Relaxed surfaces of PdTe2O5 (P-421m)

Miller indices refer to the conventional cell with roughly a = 8.1 Å, c = 4.2 Å. A slab's termination, or an adsorbate's site, needn't be the most stable one. Unless it was free, the lattice is the bulk crystal's, which may come from another functional.

A (001) slab (30 O, 6 Pd and 12 Te atoms), relaxed in r2SCAN+rVV10:
48
Lattice="8.1874 0 0 0 8.1874 0 0 0 25.1387" pbc="T T F"
O 4.094 0 6.977
Te 2.806 1.288 7.685
Te 5.382 6.899 7.685
O 8.107 1.99 8.595
O 6.084 4.014 8.595
O 2.103 4.174 8.595
O 0.08 6.197 8.595
Pd 0 0 8.753
Pd 4.094 4.094 8.753
O 1.993 0.123 8.887
O 3.971 2.1 8.887
O 4.217 6.087 8.887
O 6.194 8.064 8.887
Te 6.912 2.818 9.78
Te 1.276 5.369 9.78
O 0 4.094 10.44
O 4.094 0 10.875
Te 2.806 1.287 11.503
Te 5.381 6.9 11.503
O 8.067 1.988 12.415
O 6.081 3.973 12.415
O 2.106 4.214 12.415
O 0.12 6.2 12.415
Pd 0 0 12.569
Pd 4.094 4.094 12.569
O 1.988 0.12 12.724
O 3.973 2.106 12.724
O 4.214 6.081 12.724
O 6.2 8.067 12.724
Te 6.9 2.806 13.636
Te 1.287 5.381 13.636
O 0 4.094 14.263
O 4.094 0 14.699
Te 2.818 1.276 15.358
Te 5.369 6.912 15.358
O 8.064 1.993 16.252
O 6.087 3.971 16.252
O 2.1 4.217 16.252
O 0.123 6.194 16.252
Pd 0 0 16.385
Pd 4.094 4.094 16.385
O 1.99 0.08 16.544
O 4.014 2.103 16.544
O 4.174 6.084 16.544
O 6.197 8.107 16.544
Te 6.899 2.806 17.454
Te 1.288 5.382 17.454
O 0 4.094 18.162
